Relaxed structures: P21/m In6S7(001) on Pnnm InS(010)

1 cell of In6S7(001) on 2 of InS(010), with [010] along [001]; the film is strained by +1.8% and −1.7% in the plane and +0.1% along its normal. The learned potential PET-MAD placed the film on the substrate, for up to three pairs of terminations. DFT then relaxed up to 6 Å on each side of the interface, with the rest of the substrate held and the rest of the film rigid, and the same atoms of each slab alone.

The interface (44 In and 48 S atoms), relaxed in r2SCAN+rVV10:
92
Lattice="3.9544 0 0 0 8.9754 0 0 0 76.8" pbc="T T F"
S 1.962 1.839 8.229
S 1.962 6.327 8.229
In 3.935 0.785 9.213
In 3.935 5.273 9.213
In 0.001 3.924 11.64
In 0.001 8.412 11.64
S 1.977 2.329 11.976
S 1.977 6.816 11.976
S 0 0.085 14.073
S 0 4.572 14.073
In 1.977 1.684 14.433
In 1.977 6.171 14.433
In 1.977 2.804 16.983
In 1.977 7.292 16.983
S 0 4.403 17.344
S 0 8.891 17.344
S 1.977 2.159 19.423
S 1.977 6.647 19.423
In 0 0.56 19.783
In 0 5.048 19.783
In 0 3.928 22.334
In 0 8.415 22.334
S 1.977 2.328 22.694
S 1.977 6.816 22.694
S 0 0.085 24.773
S 0 4.572 24.773
In 1.977 1.684 25.133
In 1.977 6.171 25.133
In 1.977 2.804 27.683
In 1.977 7.292 27.683
S 0 4.403 28.044
S 0 8.891 28.044
S 1.943 2.218 30.11
S 2.012 6.595 30.146
In 3.936 0.606 30.435
In 0.052 4.995 30.524
In 0.114 3.622 33.02
In 3.316 8.869 33.018
S 1.403 7.38 33.477
S 2.149 2.17 33.821
S 3.658 5.051 35.128
In 1.567 6.758 35.932
S 3.534 8.36 36.434
In 3.604 3.842 37.307
In 3.564 1.223 38.127
S 1.632 5.27 38.1
S 1.592 0.527 39.592
In 3.568 6.956 39.745
S 3.579 3.487 40.845
In 1.602 2.067 41.679
S 1.603 6.379 41.926
S 3.582 0.49 42.909
In 3.581 4.945 42.923
S 1.605 3.342 43.988
In 1.604 7.869 43.974
S 3.581 6.433 44.972
In 3.581 1.771 45.216
S 1.605 0.351 46.051
In 1.606 5.916 47.215
S 3.582 3.319 47.288
In 1.603 2.47 48.676
S 3.581 7.551 48.915
In 1.604 8.945 49.82
S 1.605 4.472 50.345
In 3.58 6.123 51.095
S 3.58 1.692 51.767
S 1.602 7.636 51.975
In 1.603 3.196 52.654
S 3.578 4.852 53.403
In 3.578 0.371 53.913
S 1.601 1.767 54.827
In 3.581 6.853 55.075
In 3.573 3.399 56.529
S 1.602 5.997 56.461
S 3.579 8.971 57.695
In 1.602 7.55 58.53
S 1.603 2.887 58.776
In 3.581 1.453 59.773
S 3.582 5.973 59.76
In 1.604 4.377 60.824
S 1.605 8.826 60.839
S 3.581 2.941 61.823
In 3.581 7.255 62.066
S 1.605 5.835 62.901
In 1.62 2.153 63.872
S 3.581 8.667 64.273
S 3.575 3.935 65.461
In 1.604 7.907 65.714
In 1.598 5.243 66.455
S 1.602 0.802 67.386
In 3.575 2.503 67.587
S 1.592 3.94 68.604

The strained slab of P21/m In6S7(001) alone (24 In and 28 S atoms), relaxed in r2SCAN+rVV10:
52
Lattice="3.9544 0 0 0 8.9754 0 0 0 48" pbc="T T F"
S 3.577 5.27 7.249
In 1.601 6.692 8.266
S 3.58 8.384 8.516
In 3.579 3.965 9.401
In 3.582 1.297 10.164
S 1.602 5.266 10.407
S 1.605 0.556 11.623
In 3.588 7.058 11.959
S 3.581 3.393 12.971
In 1.605 1.972 13.806
S 1.606 6.284 14.052
S 3.584 0.395 15.036
In 3.583 4.85 15.049
S 1.607 3.247 16.115
In 1.607 7.774 16.1
S 3.584 6.338 17.099
In 3.584 1.677 17.342
S 1.608 0.257 18.177
In 1.609 5.821 19.342
S 3.585 3.225 19.414
In 1.606 2.376 20.803
S 3.583 7.456 21.041
In 1.607 8.85 21.946
S 1.608 4.378 22.472
In 3.582 6.028 23.221
S 3.583 1.597 23.894
S 1.605 7.541 24.102
In 1.606 3.102 24.78
S 3.581 4.758 25.53
In 3.58 0.276 26.04
S 1.604 1.673 26.954
In 3.584 6.758 27.201
S 1.605 5.903 28.587
In 3.575 3.304 28.655
S 3.581 8.876 29.822
In 1.605 7.456 30.656
S 1.606 2.792 30.903
In 3.583 1.359 31.9
S 3.584 5.879 31.886
In 1.607 4.282 32.951
S 1.607 8.731 32.965
S 3.584 2.846 33.949
In 3.584 7.16 34.193
S 1.608 5.74 35.028
In 1.623 2.059 35.998
S 3.584 8.572 36.399
S 3.578 3.84 37.587
In 1.606 7.812 37.841
In 1.601 5.149 38.582
S 1.605 0.707 39.513
In 3.578 2.409 39.713
S 1.595 3.845 40.73
